Relaxed point defects in TiTa2C2 (C2/c)

Each is one defect in a periodic cell, named by the atoms that it adds and removes. Nearby atoms may have rearranged, and its site needn't be the most stable one. Unless it was free, the lattice is the bulk crystal's, which may come from another functional.

One interstitial Cu atom (C28CuTa28Ti14), relaxed in r2SCAN with the lattice free:
71
Lattice="0.0123 -9.4252 0.001 8.9704 -0.0122 5.049 -0.8686 -4.7124 10.1552" pbc="T T T"
C 0.439 -10.191 2.549
C 3.17 -8.621 2.517
C 3.147 -5.521 2.53
C 0.46 -3.937 2.533
Cu 3.152 -2.359 2.523
Ti 4.077 -10.023 3.823
Ta 1.355 -8.749 3.814
Ta 4.058 -7.102 3.794
Ti 1.348 -5.386 3.81
Ta 4.085 -4.138 3.823
Ta 1.226 -2.382 3.891
C 7.649 -0.795 5.039
C 2.265 -10.201 5.072
C 4.956 -8.626 5.074
C -0.412 -5.504 5.07
C 4.982 -5.543 5.074
C 2.234 -3.945 5.083
C 7.627 -3.935 5.055
Ta 5.856 -10.093 6.312
Ti 3.167 -8.76 6.341
Ti 8.529 -8.761 6.314
Ta 5.858 -7.062 6.341
Ta 3.158 -5.39 6.342
Ta 8.53 -5.391 6.315
Ti 5.853 -4.072 6.316
Ta 3.149 -2.34 6.334
Ta 8.524 -2.339 6.319
Ta 0.477 -10.062 6.358
Ta 0.468 -7.041 6.356
Ti 0.471 -4.07 6.358
C 4.053 -10.223 7.594
C 6.772 -8.652 7.58
C 1.395 -8.632 7.607
C 1.359 -5.499 7.622
C 6.737 -5.513 7.596
C 4.077 -3.931 7.578
Ta 4.98 -11.814 8.845
Ta 4.972 -8.793 8.843
Ti 4.965 -5.36 8.843
Ta -0.41 -11.793 8.86
Ti 2.281 -10.095 8.86
Ti 7.639 -10.074 8.856
Ta -0.407 -8.762 8.889
Ta 2.288 -7.09 8.867
Ta 7.625 -7.103 8.874
Ti -0.416 -5.358 8.885
Ta 7.631 -4.082 8.855
Ta 2.278 -4.04 8.859
C 0.466 -13.312 10.128
C 0.493 -10.229 10.128
C 5.886 -10.226 10.115
C 3.184 -8.654 10.129
C 8.533 -8.641 10.135
C 3.202 -5.485 10.118
C 5.849 -3.926 10.13
Ta 4.21 -7.048 11.309
Ta 1.391 -11.753 11.408
Ta 6.794 -11.764 11.377
Ta 4.094 -10.106 11.388
Ti 1.371 -8.832 11.379
Ti 6.779 -8.793 11.394
Ta 6.775 -5.36 11.394
Ta 1.352 -5.292 11.377
Ti 4.088 -4.043 11.39
C 7.647 -10.215 12.67
C 5.009 -8.663 12.652
C 4.976 -5.493 12.667
C 7.67 -3.929 12.653
Ta 5.889 -13.476 13.935
Ti 5.89 -10.106 13.936
Ta 5.883 -7.103 13.931
